Relaxed structures from a DFT study of interstitial N at the Σ5 (310)[001] symmetric tilt grain boundary in CsCl-type IrAl

They can include metastable forms and reference structures, such as a clean host or a free molecule. Learned potentials proposed many of the starting structures, and made any amorphous part.

A periodic cell (Al78Ir78N), relaxed in r2SCAN with the first 24 atoms held:
157
Lattice="8.9808 0 0 0 9.4666 0 0 0 25.6128" pbc="T T T"
Al 1.497 4.186 0
Al 4.49 4.186 0
Al 7.484 4.186 0
Ir 0 9.082 0
Ir 2.994 9.082 0
Ir 5.987 9.082 0
Al 1.497 1.358 1.299
Al 4.49 1.358 1.299
Al 7.484 1.358 1.299
Ir 0 6.044 1.29
Ir 2.994 6.044 1.29
Ir 5.987 6.044 1.29
Al 1.497 7.976 1.957
Al 4.49 7.976 1.957
Al 7.484 7.976 1.957
Al 1.497 7.976 23.656
Al 4.49 7.976 23.656
Al 7.484 7.976 23.656
Al 1.497 1.358 24.313
Al 4.49 1.358 24.313
Al 7.484 1.358 24.313
Ir 0 6.044 24.323
Ir 2.994 6.044 24.323
Ir 5.987 6.044 24.323
Ir 0.002 3.262 2.083
Ir 2.994 3.262 2.083
Ir 5.989 3.261 2.082
Ir 0.001 0.395 3.069
Ir 2.994 0.395 3.069
Ir 5.987 0.395 3.07
Al 1.497 5.179 3.074
Al 4.491 5.179 3.074
Al 7.484 5.179 3.074
Al 1.498 2.364 3.981
Al 4.491 2.364 3.98
Al 7.485 2.364 3.98
Ir 0 7.089 4.028
Ir 2.994 7.089 4.029
Ir 5.987 7.09 4.031
Ir 0 4.246 4.976
Ir 2.994 4.246 4.976
Ir 5.987 4.246 4.973
Al 1.497 8.955 4.963
Al 4.491 8.955 4.963
Al 7.484 8.955 4.962
Ir 0 1.414 5.876
Ir 2.994 1.414 5.876
Ir 5.987 1.414 5.876
Al 1.497 6.158 5.895
Al 4.49 6.16 5.896
Al 7.485 6.16 5.896
Al 1.497 3.316 6.865
Al 4.494 3.315 6.861
Al 7.481 3.315 6.861
Ir 0 8.05 6.855
Ir 2.995 8.05 6.856
Ir 5.988 8.054 6.862
Al 1.497 0.509 7.78
Al 4.493 0.51 7.778
Al 7.482 0.51 7.778
Ir 2.996 5.223 7.793
Ir 5.988 5.227 7.789
Ir 8.979 5.223 7.793
Ir 3 2.389 8.719
Ir 5.988 2.385 8.727
Ir 8.976 2.389 8.719
Al 1.497 7.096 8.755
Al 4.495 7.111 8.782
Al 7.48 7.111 8.782
Al 1.497 4.31 9.72
Al 4.504 4.296 9.707
Al 7.471 4.296 9.707
Ir 3.007 9.075 9.653
Ir 5.988 9.071 9.665
Ir 8.969 9.075 9.653
Al 1.497 1.531 10.702
Ir 3.032 6.204 10.697
Ir 5.986 6.224 10.699
Ir 8.942 6.205 10.697
Al 4.499 1.5 10.782
Al 7.478 1.5 10.783
Al 1.497 7.989 11.313
Ir 3.01 3.43 11.503
Ir 5.988 3.435 11.514
Ir 8.966 3.43 11.503
Al 4.506 8.184 11.499
Al 7.471 8.185 11.499
Ir 5.991 0.53 12.811
Ir 0.006 0.822 12.813
Ir 2.994 0.82 12.813
Al 1.499 5.238 12.807
Al 4.482 5.32 12.807
Al 7.495 5.319 12.808
N 1.499 8.943 12.806
Ir 3.011 3.435 14.112
Ir 5.988 3.44 14.101
Ir 8.966 3.435 14.112
Al 4.506 8.186 14.116
Al 7.472 8.186 14.115
Al 1.498 7.991 14.301
Al 4.501 1.506 14.834
Al 7.477 1.506 14.834
Al 1.498 1.537 14.915
Ir 3.033 6.208 14.918
Ir 5.989 6.228 14.916
Ir 8.943 6.208 14.918
Al 1.498 4.314 15.895
Al 4.504 4.3 15.908
Al 7.472 4.3 15.909
Ir 5.989 9.076 15.948
Ir 3.007 9.08 15.959
Ir 8.97 9.08 15.96
Al 4.496 7.114 16.831
Al 7.48 7.114 16.831
Ir 3 2.393 16.896
Ir 5.989 2.389 16.888
Ir 8.977 2.393 16.896
Al 1.498 7.099 16.858
Al 1.498 0.512 17.834
Al 4.494 0.513 17.836
Al 7.483 0.513 17.836
Ir -0.001 5.226 17.822
Ir 2.997 5.226 17.822
Ir 5.988 5.23 17.826
Al 1.498 3.319 18.75
Al 4.494 3.319 18.754
Al 7.481 3.319 18.754
Ir 0 8.052 18.757
Ir 2.995 8.052 18.757
Ir 5.988 8.057 18.75
Ir 0 1.415 19.738
Ir 2.994 1.416 19.737
Ir 5.988 1.416 19.738
Al 1.497 6.159 19.718
Al 4.49 6.161 19.718
Al 7.485 6.161 19.718
Ir 0 4.247 20.638
Ir 2.994 4.247 20.638
Ir 5.987 4.248 20.64
Al 1.497 8.957 20.65
Al 4.491 8.957 20.65
Al 7.484 8.957 20.65
Al 1.497 2.365 21.633
Al 4.491 2.366 21.634
Al 7.484 2.366 21.634
Ir 0 7.091 21.584
Ir 2.993 7.091 21.584
Ir 5.987 7.091 21.582
Ir 0 0.394 22.543
Ir 2.993 0.394 22.543
Ir 5.987 0.395 22.543
Al 1.497 5.179 22.539
Al 4.491 5.179 22.539
Al 7.484 5.179 22.539
Ir 0.001 3.261 23.53
Ir 2.993 3.261 23.53
Ir 5.987 3.261 23.531

A slab (Al78Ir78N), relaxed in r2SCAN with the first 24 atoms held:
157
Lattice="8.9808 0 0 0 9.4666 0 0 0 38.58" pbc="T T F"
Al 1.499 7.913 16.852
Al 4.492 7.913 16.852
Al 7.486 7.913 16.852
Al 1.499 1.309 17.515
Al 4.492 1.309 17.515
Al 7.486 1.309 17.515
Ir 0.002 5.98 17.542
Ir 2.995 5.98 17.542
Ir 5.989 5.98 17.542
Al 1.499 4.112 18.808
Al 4.492 4.112 18.808
Al 7.486 4.112 18.808
Ir 0.002 9.014 18.815
Ir 2.995 9.014 18.815
Ir 5.989 9.014 18.815
Al 1.499 1.297 20.113
Al 4.492 1.297 20.113
Al 7.486 1.297 20.113
Ir 0.002 5.979 20.097
Ir 2.995 5.979 20.097
Ir 5.989 5.979 20.097
Al 1.499 7.908 20.777
Al 4.492 7.908 20.777
Al 7.486 7.908 20.777
N 0.005 5.248 6.089
Al 1.759 5.092 6.383
Al 7.231 5.091 6.383
Al 4.495 5.071 6.495
Ir 3.022 3.229 7.356
Ir 5.969 3.228 7.356
Ir 0.005 3.311 7.365
Al 1.473 1.324 8.041
Al 4.493 1.269 8.034
Al 7.516 1.324 8.041
Ir 0.003 6.079 8.197
Ir 3.011 6.148 8.213
Ir 5.977 6.146 8.212
Al 1.526 4.256 9.11
Al 4.495 4.256 9.129
Al 7.462 4.256 9.11
Ir 0.002 8.992 9.107
Ir 2.984 8.99 9.105
Ir 6.002 8.99 9.106
Al 1.484 7.107 9.969
Al 4.494 7.129 9.998
Al 7.503 7.106 9.969
Ir 0.004 2.327 10.076
Ir 2.998 2.332 10.1
Ir 5.99 2.331 10.1
Al 1.498 0.409 10.928
Al 4.493 0.409 10.923
Al 7.488 0.41 10.928
Ir 0.003 5.198 11.02
Ir 2.997 5.189 11.034
Ir 5.989 5.188 11.034
Al 1.497 3.263 11.924
Al 4.494 3.261 11.934
Al 7.489 3.263 11.924
Ir 0.003 7.991 11.969
Ir 2.993 7.991 11.965
Ir 5.993 7.991 11.964
Ir 2.996 1.346 12.906
Ir 5.99 1.345 12.907
Ir 0.002 1.351 12.898
Al 1.499 6.109 12.905
Al 4.493 6.108 12.907
Al 7.487 6.109 12.905
Ir 0.003 4.192 13.823
Ir 2.995 4.19 13.835
Ir 5.99 4.189 13.835
Al 1.499 8.908 13.831
Al 4.493 8.908 13.829
Al 7.487 8.908 13.832
Al 1.5 2.298 14.798
Al 4.493 2.298 14.802
Al 7.486 2.298 14.798
Ir 0.002 7.037 14.797
Ir 2.996 7.036 14.795
Ir 5.989 7.036 14.795
Ir 0.002 0.341 15.74
Ir 2.995 0.338 15.744
Ir 5.989 0.338 15.744
Al 1.498 5.125 15.733
Al 4.493 5.122 15.734
Al 7.486 5.125 15.733
Ir 0.003 3.209 16.708
Ir 2.994 3.207 16.717
Ir 5.992 3.207 16.717
Ir 0.002 3.204 20.903
Ir 2.996 3.203 20.904
Ir 5.989 3.203 20.903
Ir 0.002 0.331 21.89
Ir 2.995 0.331 21.89
Ir 5.989 0.331 21.889
Al 1.499 5.12 21.896
Al 4.492 5.121 21.896
Al 7.486 5.121 21.896
Al 1.499 2.296 22.81
Al 4.493 2.296 22.81
Al 7.486 2.296 22.81
Ir 0.002 7.03 22.852
Ir 2.996 7.03 22.853
Ir 5.989 7.03 22.852
Ir 0.002 4.183 23.788
Ir 2.996 4.183 23.788
Ir 5.989 4.183 23.788
Al 1.499 8.89 23.808
Al 4.493 8.89 23.807
Al 7.486 8.89 23.807
Ir 0.002 1.346 24.708
Ir 2.996 1.346 24.708
Ir 5.989 1.346 24.708
Al 1.499 6.098 24.734
Al 4.493 6.098 24.734
Al 7.486 6.098 24.734
Al 1.499 3.26 25.683
Al 4.493 3.26 25.683
Al 7.486 3.26 25.683
Ir 0.002 7.982 25.702
Ir 2.996 7.981 25.702
Ir 5.989 7.981 25.702
Ir 0.003 5.151 26.604
Ir 2.996 5.151 26.605
Ir 5.99 5.151 26.605
Al 1.5 0.422 26.65
Al 4.493 0.422 26.65
Al 7.487 0.422 26.65
Ir 0.003 2.34 27.537
Ir 2.997 2.34 27.536
Ir 5.99 2.34 27.536
Al 1.5 7.039 27.66
Al 4.493 7.039 27.66
Al 7.487 7.039 27.66
Ir 0.003 8.966 28.494
Ir 2.997 8.966 28.494
Ir 5.99 8.966 28.494
Al 1.5 4.286 28.591
Al 4.493 4.286 28.591
Al 7.487 4.286 28.591
Al 1.5 1.415 29.47
Al 4.494 1.415 29.47
Al 7.487 1.415 29.47
Ir 0.002 6.162 29.473
Ir 2.996 6.162 29.474
Ir 5.989 6.162 29.474
Ir 0.003 3.305 30.367
Ir 2.997 3.305 30.367
Ir 5.991 3.305 30.367
Al 1.5 7.922 30.558
Al 4.494 7.922 30.558
Al 7.487 7.922 30.558
Ir 0.004 0.407 31.243
Ir 2.998 0.407 31.243
Ir 5.991 0.407 31.243
Al 1.501 2.236 32.082
Al 4.494 2.236 32.082
Al 7.487 2.236 32.082

A slab (Al78Ir78N), relaxed in r2SCAN with the first 24 atoms held:
157
Lattice="8.9808 0 0 0 9.4666 0 0 0 38.58" pbc="T T F"
Al 1.499 7.913 16.852
Al 4.492 7.913 16.852
Al 7.486 7.913 16.852
Al 1.499 1.309 17.515
Al 4.492 1.309 17.515
Al 7.486 1.309 17.515
Ir 0.002 5.98 17.542
Ir 2.995 5.98 17.542
Ir 5.989 5.98 17.542
Al 1.499 4.112 18.808
Al 4.492 4.112 18.808
Al 7.486 4.112 18.808
Ir 0.002 9.014 18.815
Ir 2.995 9.014 18.815
Ir 5.989 9.014 18.815
Al 1.499 1.297 20.113
Al 4.492 1.297 20.113
Al 7.486 1.297 20.113
Ir 0.002 5.979 20.097
Ir 2.995 5.979 20.097
Ir 5.989 5.979 20.097
Al 1.499 7.908 20.777
Al 4.492 7.908 20.777
Al 7.486 7.908 20.777
Al 1.496 4.983 6.508
Al 7.488 4.986 6.507
Al 4.495 5.079 6.482
N 0.003 0.951 7.296
Ir 0.001 3.131 7.428
Ir 3.033 3.228 7.354
Ir 5.955 3.228 7.354
Al 1.76 1.151 7.8
Al 7.227 1.15 7.799
Al 4.493 1.256 8.024
Ir 0.004 6.044 8.16
Ir 2.989 6.126 8.188
Ir 5.998 6.127 8.189
Al 1.515 4.232 9.129
Al 7.471 4.234 9.129
Al 4.494 4.272 9.135
Ir 3.015 8.98 9.142
Ir 5.97 8.98 9.142
Ir 0.004 9.092 9.134
Al 1.462 7.129 9.939
Al 7.526 7.129 9.939
Al 4.493 7.076 9.982
Ir 2.998 2.327 10.095
Ir 5.989 2.327 10.094
Ir 0.003 2.35 10.145
Al 1.514 0.424 10.948
Al 7.472 0.424 10.947
Al 4.493 0.419 10.963
Ir 0.003 5.201 11.028
Ir 2.99 5.186 11.035
Ir 5.996 5.187 11.035
Al 1.497 3.262 11.931
Al 4.493 3.262 11.921
Al 7.489 3.262 11.931
Ir 0.002 8.002 11.928
Ir 2.995 7.981 11.963
Ir 5.991 7.982 11.963
Ir 0.003 1.344 12.922
Ir 2.998 1.349 12.915
Ir 5.988 1.349 12.915
Al 1.495 6.113 12.902
Al 4.493 6.106 12.908
Al 7.491 6.112 12.902
Ir 0.002 4.193 13.835
Ir 2.995 4.192 13.834
Ir 5.99 4.192 13.834
Al 1.499 8.905 13.824
Al 4.493 8.902 13.827
Al 7.487 8.905 13.824
Al 1.498 2.301 14.804
Al 4.493 2.303 14.804
Al 7.487 2.301 14.804
Ir 0.002 7.042 14.783
Ir 2.996 7.036 14.796
Ir 5.989 7.037 14.796
Ir 0.002 0.338 15.745
Ir 2.996 0.339 15.743
Ir 5.989 0.339 15.744
Al 1.499 5.128 15.732
Al 4.493 5.124 15.733
Al 7.486 5.127 15.733
Ir 0.002 3.211 16.716
Ir 2.994 3.209 16.717
Ir 5.991 3.209 16.717
Ir 0.002 3.203 20.903
Ir 2.995 3.203 20.903
Ir 5.989 3.203 20.903
Ir 0.002 0.33 21.889
Ir 2.996 0.331 21.889
Ir 5.989 0.331 21.889
Al 1.498 5.12 21.896
Al 4.492 5.121 21.896
Al 7.486 5.12 21.896
Al 1.499 2.296 22.81
Al 4.492 2.296 22.81
Al 7.486 2.296 22.81
Ir 0.002 7.029 22.853
Ir 2.995 7.029 22.853
Ir 5.989 7.029 22.853
Ir 0.002 4.183 23.789
Ir 2.995 4.183 23.788
Ir 5.989 4.183 23.788
Al 1.499 8.89 23.808
Al 4.492 8.89 23.808
Al 7.486 8.89 23.808
Ir 0.002 1.346 24.708
Ir 2.996 1.346 24.708
Ir 5.989 1.346 24.708
Al 1.499 6.098 24.734
Al 4.492 6.098 24.734
Al 7.486 6.098 24.734
Al 1.499 3.26 25.683
Al 4.492 3.261 25.683
Al 7.486 3.26 25.683
Ir 0.002 7.981 25.702
Ir 2.995 7.982 25.702
Ir 5.989 7.982 25.702
Ir 0.002 5.151 26.605
Ir 2.996 5.151 26.605
Ir 5.989 5.151 26.605
Al 1.499 0.422 26.65
Al 4.493 0.422 26.65
Al 7.486 0.422 26.65
Ir 0.003 2.34 27.536
Ir 2.996 2.34 27.537
Ir 5.99 2.34 27.537
Al 1.499 7.039 27.66
Al 4.493 7.039 27.66
Al 7.486 7.039 27.66
Ir 0.003 8.966 28.494
Ir 2.996 8.966 28.494
Ir 5.99 8.966 28.494
Al 1.499 4.286 28.591
Al 4.493 4.286 28.591
Al 7.486 4.286 28.591
Al 1.499 1.416 29.47
Al 4.493 1.416 29.47
Al 7.487 1.416 29.47
Ir 0.001 6.163 29.474
Ir 2.995 6.163 29.474
Ir 5.989 6.163 29.474
Ir 0.003 3.306 30.367
Ir 2.996 3.306 30.367
Ir 5.99 3.306 30.367
Al 1.5 7.923 30.558
Al 4.493 7.923 30.558
Al 7.487 7.923 30.558
Ir 0.004 0.408 31.243
Ir 2.997 0.408 31.243
Ir 5.991 0.408 31.243
Al 1.5 2.237 32.082
Al 4.493 2.236 32.082
Al 7.487 2.236 32.082

A slab (Al78Ir78N), relaxed in r2SCAN with the first 24 atoms held:
157
Lattice="8.9808 0 0 0 9.4666 0 0 0 38.58" pbc="T T F"
Al 1.499 7.913 16.852
Al 4.492 7.913 16.852
Al 7.486 7.913 16.852
Al 1.499 1.309 17.515
Al 4.492 1.309 17.515
Al 7.486 1.309 17.515
Ir 0.002 5.98 17.542
Ir 2.995 5.98 17.542
Ir 5.989 5.98 17.542
Al 1.499 4.112 18.808
Al 4.492 4.112 18.808
Al 7.486 4.112 18.808
Ir 0.002 9.014 18.815
Ir 2.995 9.014 18.815
Ir 5.989 9.014 18.815
Al 1.499 1.297 20.113
Al 4.492 1.297 20.113
Al 7.486 1.297 20.113
Ir 0.002 5.979 20.097
Ir 2.995 5.979 20.097
Ir 5.989 5.979 20.097
Al 1.499 7.908 20.777
Al 4.492 7.908 20.777
Al 7.486 7.908 20.777
Al 7.489 4.675 6.089
Al 1.542 5.029 6.495
Al 4.456 5.029 6.496
N 7.489 6.426 6.712
Ir 0.035 3.232 7.331
Ir 5.964 3.232 7.333
Ir 2.999 3.208 7.367
Al 1.499 1.266 8.029
Al 4.497 1.265 8.027
Al 7.489 1.296 8.04
Ir 6.09 6.208 8.119
Ir 8.886 6.209 8.119
Ir 2.997 6.148 8.187
Al 7.489 4.23 9.073
Al 1.501 4.265 9.107
Al 4.495 4.265 9.108
Ir 0 9.002 9.133
Ir 2.998 8.998 9.119
Ir 5.995 9.002 9.132
Al 1.499 7.123 9.969
Al 4.496 7.123 9.969
Al 7.488 7.125 10.041
Ir 0.005 2.336 10.082
Ir 2.998 2.336 10.103
Ir 5.991 2.335 10.083
Al 1.506 0.419 10.941
Al 4.489 0.418 10.941
Al 7.487 0.422 10.946
Ir 0.014 5.196 10.986
Ir 2.997 5.191 11.023
Ir 5.98 5.196 10.986
Al 1.501 3.264 11.924
Al 4.493 3.264 11.925
Al 7.487 3.269 11.915
Ir 0.007 7.992 11.973
Ir 2.996 7.99 11.966
Ir 5.985 7.992 11.972
Ir 2.996 1.349 12.912
Ir 0.003 1.352 12.904
Ir 5.989 1.351 12.905
Al 1.5 6.108 12.902
Al 4.493 6.108 12.902
Al 7.487 6.109 12.899
Ir 0.001 4.197 13.815
Ir 2.996 4.192 13.829
Ir 5.992 4.196 13.816
Al 1.502 8.91 13.837
Al 4.489 8.91 13.837
Al 7.486 8.91 13.835
Al 1.5 2.302 14.801
Al 4.492 2.302 14.801
Al 7.487 2.302 14.797
Ir 0.002 7.036 14.794
Ir 2.996 7.036 14.794
Ir 5.99 7.036 14.794
Ir 0.002 0.341 15.743
Ir 2.996 0.34 15.746
Ir 5.989 0.341 15.744
Al 1.5 5.126 15.732
Al 4.492 5.126 15.732
Al 7.486 5.127 15.73
Ir 0 3.209 16.71
Ir 2.996 3.209 16.715
Ir 5.992 3.209 16.71
Ir 0.002 3.203 20.902
Ir 2.995 3.203 20.904
Ir 5.988 3.203 20.902
Ir 0.002 0.331 21.889
Ir 2.995 0.331 21.89
Ir 5.989 0.331 21.889
Al 1.499 5.12 21.896
Al 4.492 5.12 21.896
Al 7.486 5.12 21.895
Al 1.499 2.296 22.81
Al 4.492 2.296 22.81
Al 7.486 2.296 22.81
Ir 0.002 7.029 22.852
Ir 2.996 7.029 22.853
Ir 5.989 7.029 22.852
Ir 0.002 4.182 23.788
Ir 2.996 4.183 23.789
Ir 5.989 4.183 23.788
Al 1.499 8.89 23.808
Al 4.492 8.89 23.807
Al 7.486 8.89 23.807
Ir 0.002 1.346 24.708
Ir 2.996 1.346 24.708
Ir 5.989 1.346 24.708
Al 1.499 6.098 24.734
Al 4.492 6.098 24.734
Al 7.486 6.097 24.734
Al 1.499 3.26 25.683
Al 4.493 3.26 25.683
Al 7.486 3.26 25.682
Ir 0.002 7.981 25.702
Ir 2.996 7.981 25.702
Ir 5.989 7.981 25.702
Ir 0.002 5.15 26.604
Ir 2.996 5.15 26.605
Ir 5.989 5.15 26.604
Al 1.499 0.421 26.65
Al 4.493 0.421 26.65
Al 7.486 0.421 26.65
Ir 0.003 2.339 27.536
Ir 2.996 2.339 27.537
Ir 5.99 2.339 27.536
Al 1.499 7.039 27.66
Al 4.493 7.039 27.66
Al 7.487 7.039 27.66
Ir 0.003 8.965 28.494
Ir 2.996 8.966 28.494
Ir 5.99 8.966 28.494
Al 1.499 4.285 28.591
Al 4.493 4.285 28.591
Al 7.486 4.285 28.591
Al 1.5 1.415 29.47
Al 4.493 1.415 29.47
Al 7.487 1.415 29.47
Ir 0.002 6.162 29.474
Ir 2.995 6.162 29.474
Ir 5.989 6.162 29.474
Ir 0.003 3.305 30.367
Ir 2.997 3.305 30.367
Ir 5.99 3.305 30.367
Al 1.5 7.922 30.558
Al 4.493 7.922 30.558
Al 7.487 7.922 30.558
Ir 0.004 0.407 31.243
Ir 2.997 0.407 31.243
Ir 5.991 0.407 31.243
Al 1.5 2.235 32.082
Al 4.493 2.236 32.082
Al 7.487 2.236 32.082

A slab (Al78Ir78N), relaxed in r2SCAN with the first 24 atoms held:
157
Lattice="8.9808 0 0 0 9.4666 0 0 0 38.58" pbc="T T F"
Al 1.499 7.913 16.852
Al 4.492 7.913 16.852
Al 7.486 7.913 16.852
Al 1.499 1.309 17.515
Al 4.492 1.309 17.515
Al 7.486 1.309 17.515
Ir 0.002 5.98 17.542
Ir 2.995 5.98 17.542
Ir 5.989 5.98 17.542
Al 1.499 4.112 18.808
Al 4.492 4.112 18.808
Al 7.486 4.112 18.808
Ir 0.002 9.014 18.815
Ir 2.995 9.014 18.815
Ir 5.989 9.014 18.815
Al 1.499 1.297 20.113
Al 4.492 1.297 20.113
Al 7.486 1.297 20.113
Ir 0.002 5.979 20.097
Ir 2.995 5.979 20.097
Ir 5.989 5.979 20.097
Al 1.499 7.908 20.777
Al 4.492 7.908 20.777
Al 7.486 7.908 20.777
Al 1.501 5.065 6.491
Al 4.495 5.065 6.491
Al 7.488 5.065 6.491
Ir 0.005 3.241 7.345
Ir 2.999 3.241 7.345
Ir 5.993 3.241 7.345
Al 1.5 1.297 8.038
Al 4.494 1.297 8.037
Al 7.488 1.296 8.037
Ir 0.003 6.147 8.191
Ir 2.997 6.147 8.191
Ir 5.991 6.147 8.191
Al 1.5 4.261 9.11
Al 4.494 4.26 9.11
Al 7.488 4.26 9.11
Ir 0.002 8.995 9.115
Ir 2.995 8.995 9.115
Ir 5.989 8.995 9.115
Al 1.5 7.113 9.977
Al 4.493 7.113 9.977
Al 7.487 7.113 9.977
Ir 0.003 2.336 10.098
Ir 2.997 2.336 10.098
Ir 5.991 2.336 10.098
Al 1.5 0.414 10.931
Al 4.493 0.414 10.931
Al 7.487 0.414 10.931
Ir 0.003 5.187 11.028
Ir 2.997 5.187 11.027
Ir 5.99 5.187 11.028
Al 1.5 3.263 11.93
Al 4.493 3.263 11.93
Al 7.487 3.263 11.93
Ir 0.003 7.99 11.965
Ir 2.996 7.99 11.965
Ir 5.99 7.99 11.965
Ir 0.002 1.346 12.908
Ir 2.996 1.346 12.907
Ir 5.99 1.346 12.908
Al 1.499 6.107 12.904
Al 4.493 6.107 12.904
Al 7.487 6.107 12.904
Ir 0.003 4.191 13.834
Ir 2.996 4.191 13.833
Ir 5.99 4.191 13.834
Al 1.499 8.906 13.83
Al 4.493 8.906 13.831
Al 7.486 8.906 13.831
Al 1.499 2.299 14.801
Al 4.493 2.299 14.801
Al 7.486 2.299 14.801
Ir 0.002 7.035 14.796
Ir 2.996 7.036 14.795
Ir 5.989 7.035 14.796
Ir 0.002 0.338 15.744
Ir 2.996 0.339 15.743
Ir 5.989 0.338 15.744
Al 1.499 5.124 15.733
Al 4.492 5.124 15.734
Al 7.486 5.123 15.734
Ir 0.003 3.208 16.716
Ir 2.996 3.208 16.715
Ir 5.989 3.208 16.716
Ir 0.002 3.201 20.903
Ir 2.996 3.201 20.903
Ir 5.99 3.201 20.902
Ir 0.002 0.329 21.891
Ir 2.996 0.329 21.891
Ir 5.989 0.329 21.891
Al 1.5 5.119 21.894
Al 4.491 5.119 21.893
Al 7.486 5.119 21.893
Al 1.5 2.292 22.811
Al 4.492 2.292 22.811
Al 7.486 2.292 22.81
Ir 0.001 7.03 22.856
Ir 2.996 7.03 22.855
Ir 5.99 7.03 22.856
Ir 0.002 4.182 23.783
Ir 2.996 4.182 23.785
Ir 5.99 4.182 23.783
Al 1.498 8.892 23.81
Al 4.493 8.892 23.81
Al 7.486 8.892 23.81
Ir 0.001 1.342 24.714
Ir 2.996 1.343 24.712
Ir 5.991 1.342 24.714
Al 1.497 6.099 24.73
Al 4.495 6.1 24.73
Al 7.486 6.097 24.733
Al 1.497 3.259 25.673
Al 4.495 3.259 25.673
Al 7.487 3.26 25.676
Ir 2.996 7.987 25.706
Ir 5.993 7.986 25.719
Ir 8.979 7.986 25.719
Ir 0.001 5.148 26.598
Ir 5.99 5.148 26.597
Ir 2.996 5.155 26.593
Al 1.489 0.417 26.665
Al 4.504 0.417 26.664
Al 7.487 0.418 26.671
Ir 0.001 2.336 27.536
Ir 2.997 2.339 27.525
Ir 5.992 2.337 27.536
Al 1.505 7.054 27.649
Al 4.489 7.054 27.649
Al 7.487 7.035 27.68
Al 1.521 4.279 28.549
Al 4.473 4.279 28.55
Ir 2.997 8.977 28.513
Al 7.487 4.292 28.583
Ir 6.004 8.981 28.565
Ir 8.97 8.98 28.567
Al 1.518 1.427 29.47
Al 4.476 1.428 29.471
Al 7.487 1.466 29.477
Ir 0.055 6.14 29.456
Ir 5.94 6.14 29.456
Ir 2.997 6.173 29.468
Ir 0.047 3.319 30.347
Ir 5.948 3.32 30.348
Ir 2.996 3.337 30.355
Al 1.508 7.965 30.539
Al 4.486 7.967 30.538
Al 7.487 7.626 30.59
Ir 2.995 0.462 31.269
Ir 6.055 0.509 31.372
Ir 8.917 0.508 31.372
N 7.486 8.757 32.024
Al 1.524 2.32 32.11
Al 4.467 2.32 32.108
Al 7.488 2.545 32.085
